Relaxed surfaces of MgGa2O4 (Imma)

Miller indices refer to the conventional cell with roughly a = 5.8 Å, b = 5.9 Å, c = 8.3 Å. A slab's termination, or an adsorbate's site, needn't be the most stable one. Unless it was free, the lattice is the bulk crystal's, which may come from another functional.

A (001) slab with H added as an adsorbate (8 Ga, 1 H, 4 Mg and 16 O atoms, net moment 1 μB), relaxed in RPBE with the first 17 atoms held:
29
Lattice="5.9525 0 0 0 6.0353 0 0 0 22.7474" pbc="T T F"
O 1.628 1.617 5.709
O 4.324 1.617 5.709
Ga 0 1.616 6.359
Ga 2.976 1.618 6.942
O 0 0.133 7.873
O 0 3.102 7.873
Mg 1.456 4.635 8.003
Mg 4.496 4.635 8.003
O 2.976 0.019 8.093
O 2.976 3.216 8.093
Ga 0 1.618 9.092
Ga 2.976 0.109 10.123
Ga 2.976 3.126 10.124
O 1.573 4.635 10.08
O 4.379 4.635 10.08
O 1.573 1.617 10.167
O 4.379 1.617 10.167
Ga 0.003 4.59 11.243
O 2.99 0.212 12.18
Mg 4.507 1.621 12.194
Mg 1.443 1.664 12.216
O 2.965 3.046 12.168
O 5.926 3.052 12.299
O 0.021 0.138 12.37
Ga 2.944 4.642 13.247
H 5.132 3.707 13.608
O 4.608 4.333 14.209
Ga 0.111 5.662 14.339
O 1.681 4.756 14.552

A (001) slab with H added as an adsorbate (8 Ga, 1 H, 4 Mg and 16 O atoms), relaxed in RPBE with the first 17 atoms held:
29
Lattice="5.9525 0 0 0 6.0353 0 0 0 22.7474" pbc="T T F"
O 1.628 1.617 5.709
O 4.324 1.617 5.709
Ga 0 1.616 6.359
Ga 2.976 1.618 6.942
O 0 0.133 7.873
O 0 3.102 7.873
Mg 1.456 4.635 8.003
Mg 4.496 4.635 8.003
O 2.976 0.019 8.093
O 2.976 3.216 8.093
Ga 0 1.618 9.092
Ga 2.976 0.109 10.123
Ga 2.976 3.126 10.124
O 1.573 4.635 10.08
O 4.379 4.635 10.08
O 1.573 1.617 10.167
O 4.379 1.617 10.167
Ga 0.006 4.641 11.135
O 2.956 0.196 12.234
O 2.968 3.03 12.226
Mg 1.445 1.625 12.252
Mg 4.49 1.612 12.264
O 0.011 0.075 12.493
O 5.941 3.183 12.49
Ga 3.021 4.623 13.275
Ga 5.833 4.647 13.853
O 1.572 4.369 14.642
O 4.242 4.733 14.67
H 1.837 4.827 15.464

A (001) slab (8 Ga, 4 Mg and 16 O atoms), relaxed in RPBE with the first 17 atoms held:
28
Lattice="5.9525 0 0 0 6.0353 0 0 0 22.7474" pbc="T T F"
O 1.628 1.617 5.709
O 4.324 1.617 5.709
Ga 0 1.616 6.359
Ga 2.976 1.618 6.942
O 0 0.133 7.873
O 0 3.102 7.873
Mg 1.456 4.635 8.003
Mg 4.496 4.635 8.003
O 2.976 0.019 8.093
O 2.976 3.216 8.093
Ga 0 1.618 9.092
Ga 2.976 0.109 10.123
Ga 2.976 3.126 10.124
O 1.573 4.635 10.08
O 4.379 4.635 10.08
O 1.573 1.617 10.167
O 4.379 1.617 10.167
Ga 0 4.636 11.155
O 2.976 0.199 12.154
Mg 1.456 1.618 12.245
Mg 4.496 1.618 12.245
O 2.976 3.038 12.155
O 5.952 0.085 12.374
O 0.001 3.152 12.375
Ga 2.976 4.636 13.306
Ga 0 4.636 13.888
O 1.628 4.643 14.539
O 4.324 4.634 14.539
